Relaxed structures: P63mc BeO(10-10) on I-42d CuPN2(100)

3 cells of BeO(10-10) on 1 of CuPN2(100), with [0001] along [010]; the film is strained by +1.9% and −4.9% in the plane and +1.0% along its normal. The learned potential PET-MAD placed the film on the substrate, for up to three pairs of terminations. DFT then relaxed up to 6 Å on each side of the interface, with the rest of the substrate held and the rest of the film rigid, and the same atoms of each slab alone.

The interface (42 Be, 16 Cu, 32 N, 42 O and 16 P atoms), relaxed in r2SCAN+rVV10:
148
Lattice="4.45 0 0 0 7.6672 0 0 0 48" pbc="T T F"
P 0.564 3.765 6.868
Cu 3.818 0.855 7.501
N 3.849 2.812 7.491
N 1.563 0.782 7.888
N 0.882 5.031 7.906
Cu 2.503 3.93 8.224
N 3.415 6.768 8.399
Cu 0.781 2.259 8.853
P 0.062 5.788 9.087
P 2.212 7.639 9.113
N 1.161 6.663 9.967
N 3.718 4.751 10.126
N 2.987 0.949 10.238
N 1.139 2.889 10.614
Cu 0.006 0.046 11.28
P 2.256 1.918 11.294
P 4.449 3.833 11.271
Cu 2.282 5.669 11.297
N 3.347 2.889 12.071
N 1.489 0.958 12.408
N 0.736 4.792 12.408
N 3.337 6.709 12.785
P 2.225 0 13.52
Cu 0 1.917 13.52
Cu 2.225 3.834 13.52
P 0 5.75 13.52
N 1.113 6.709 14.256
N 2.961 0.958 14.633
N 3.714 4.792 14.633
N 1.113 2.875 15.01
Cu 0 0 15.745
P 2.225 1.917 15.745
P 0 3.834 15.745
Cu 2.225 5.75 15.745
N 3.337 2.875 16.481
N 1.489 0.958 16.858
N 0.736 4.792 16.858
N 3.337 6.709 17.235
P 2.225 0 17.971
Cu 0 1.917 17.971
Cu 2.225 3.834 17.971
P 0 5.75 17.971
N 1.113 6.709 18.706
N 2.961 0.958 19.083
N 3.714 4.792 19.083
N 1.11 2.883 19.426
Cu 4.428 0.047 20.177
P 2.222 1.94 20.216
P 4.426 3.796 20.218
Cu 2.22 5.735 20.238
N 3.326 2.866 20.931
N 1.439 0.942 21.227
N 0.757 4.778 21.305
N 3.371 6.804 21.617
P 2.175 0.038 22.361
P 4.387 5.743 22.408
Cu 1.727 3.932 23.047
N 1.131 6.659 23.122
N 3.567 4.8 23.41
N 2.69 1.055 23.528
Cu 3.784 2.826 23.512
Cu 2.384 5.961 24.514
P 1.462 1.372 24.594
N 1.035 2.909 24.574
Be 0.354 3.267 26.261
O 3.172 5.885 26.305
O 3.208 0.767 26.403
O 3.243 3.305 26.369
Be 0.306 0.764 26.48
Be 0.246 5.855 26.578
Be 2.627 4.542 27.043
Be 2.663 2.065 27.116
O 0.96 4.582 27.055
O 0.94 7.126 27.129
Be 2.611 7.177 27.103
O 0.97 2.034 27.173
Be 0.389 2.043 28.698
O 3.188 2.037 28.707
Be 0.384 4.565 28.68
O 3.18 4.598 28.656
Be 0.377 7.15 28.728
O 3.174 7.139 28.677
O 0.954 0.753 29.501
Be 2.622 0.761 29.479
O 0.959 3.318 29.495
Be 2.628 3.316 29.472
O 0.949 5.858 29.482
Be 2.619 5.859 29.47
Be 0.392 0.757 31.039
O 3.179 0.754 31.021
Be 0.392 3.313 31.039
O 3.179 3.309 31.021
Be 0.392 5.869 31.039
O 3.179 5.865 31.021
O 0.954 2.034 31.849
Be 2.618 2.034 31.83
O 0.954 4.589 31.849
Be 2.618 4.589 31.83
O 0.954 7.145 31.849
Be 2.618 7.145 31.83
Be 0.392 2.035 33.391
O 3.179 2.032 33.373
Be 0.392 4.591 33.391
O 3.179 4.587 33.373
Be 0.392 7.147 33.391
O 3.179 7.143 33.373
O 0.954 0.756 34.2
Be 2.618 0.756 34.181
O 0.954 3.311 34.2
Be 2.618 3.311 34.181
O 0.954 5.867 34.2
Be 2.618 5.867 34.181
Be 0.392 0.757 35.742
O 3.179 0.754 35.724
Be 0.392 3.313 35.742
O 3.179 3.309 35.724
Be 0.392 5.869 35.742
O 3.179 5.865 35.724
Be 2.618 2.034 36.533
Be 2.618 4.589 36.533
Be 2.618 7.145 36.533
O 0.954 2.034 36.552
O 0.954 4.589 36.552
O 0.954 7.145 36.552
Be 0.403 2.034 38.1
O 3.182 2.033 38.077
Be 0.403 4.589 38.1
O 3.182 4.589 38.077
Be 0.403 7.145 38.1
O 3.182 7.144 38.077
Be 2.599 0.755 38.837
Be 2.599 3.311 38.837
Be 2.599 5.867 38.837
O 0.958 0.756 38.888
O 0.958 3.312 38.888
O 0.958 5.867 38.888
Be 0.4 0.757 40.534
O 3.181 0.755 40.455
Be 0.4 3.313 40.534
O 3.181 3.311 40.455
Be 0.4 5.869 40.534
O 3.181 5.867 40.455
Be 2.456 2.034 40.963
Be 2.456 4.59 40.963
Be 2.456 7.145 40.963
O 0.98 2.035 41.208
O 0.98 4.591 41.208
O 0.98 7.147 41.208

The strained slab of P63mc BeO(10-10) alone (42 Be and 42 O atoms), relaxed in r2SCAN+rVV10:
84
Lattice="4.45 0 0 0 7.6672 0 0 0 28" pbc="T T F"
O 3.212 0.765 6.568
O 3.211 3.32 6.568
O 3.212 5.876 6.568
Be 0.236 0.765 6.801
Be 0.236 3.321 6.801
Be 0.236 5.876 6.801
Be 2.629 2.043 7.233
Be 2.63 4.598 7.233
Be 2.629 7.154 7.233
O 0.957 2.043 7.316
O 0.957 4.598 7.316
O 0.957 7.154 7.316
Be 0.381 2.043 8.939
O 3.189 2.042 8.893
Be 0.381 4.598 8.939
O 3.189 4.598 8.893
Be 0.381 7.154 8.939
O 3.189 7.154 8.893
O 0.961 0.765 9.705
Be 2.636 0.764 9.679
O 0.961 3.321 9.705
Be 2.636 3.32 9.679
O 0.961 5.876 9.705
Be 2.636 5.876 9.679
O 3.185 0.763 11.235
O 3.185 3.318 11.235
O 3.185 5.874 11.235
Be 0.399 0.766 11.253
Be 0.399 3.322 11.253
Be 0.399 5.878 11.253
Be 2.624 2.043 12.043
Be 2.624 4.598 12.043
Be 2.624 7.154 12.043
O 0.96 2.043 12.062
O 0.96 4.598 12.062
O 0.96 7.154 12.062
Be 0.399 2.044 13.604
O 3.185 2.041 13.586
Be 0.399 4.6 13.604
O 3.185 4.596 13.586
Be 0.399 7.156 13.604
O 3.185 7.152 13.586
O 0.96 0.765 14.414
Be 2.624 0.765 14.395
O 0.96 3.32 14.414
Be 2.624 3.32 14.395
O 0.96 5.876 14.414
Be 2.624 5.876 14.395
O 3.185 0.763 15.938
O 3.185 3.318 15.938
O 3.185 5.874 15.938
Be 0.399 0.766 15.956
Be 0.399 3.322 15.956
Be 0.399 5.878 15.956
Be 2.624 2.043 16.747
Be 2.624 4.598 16.747
Be 2.624 7.154 16.747
O 0.96 2.043 16.766
O 0.96 4.598 16.766
O 0.96 7.154 16.766
Be 0.409 2.043 18.313
O 3.189 2.042 18.29
Be 0.409 4.598 18.313
O 3.189 4.598 18.29
Be 0.409 7.154 18.313
O 3.189 7.153 18.29
O 0.964 0.765 19.101
Be 2.605 0.764 19.05
O 0.964 3.321 19.101
Be 2.605 3.32 19.05
O 0.964 5.876 19.101
Be 2.605 5.876 19.05
Be 0.406 0.766 20.748
O 3.187 0.764 20.669
Be 0.406 3.322 20.748
O 3.187 3.32 20.669
Be 0.406 5.878 20.748
O 3.187 5.876 20.669
Be 2.462 2.043 21.177
Be 2.462 4.598 21.177
Be 2.462 7.154 21.177
O 0.986 2.044 21.422
O 0.986 4.6 21.422
O 0.986 7.156 21.422
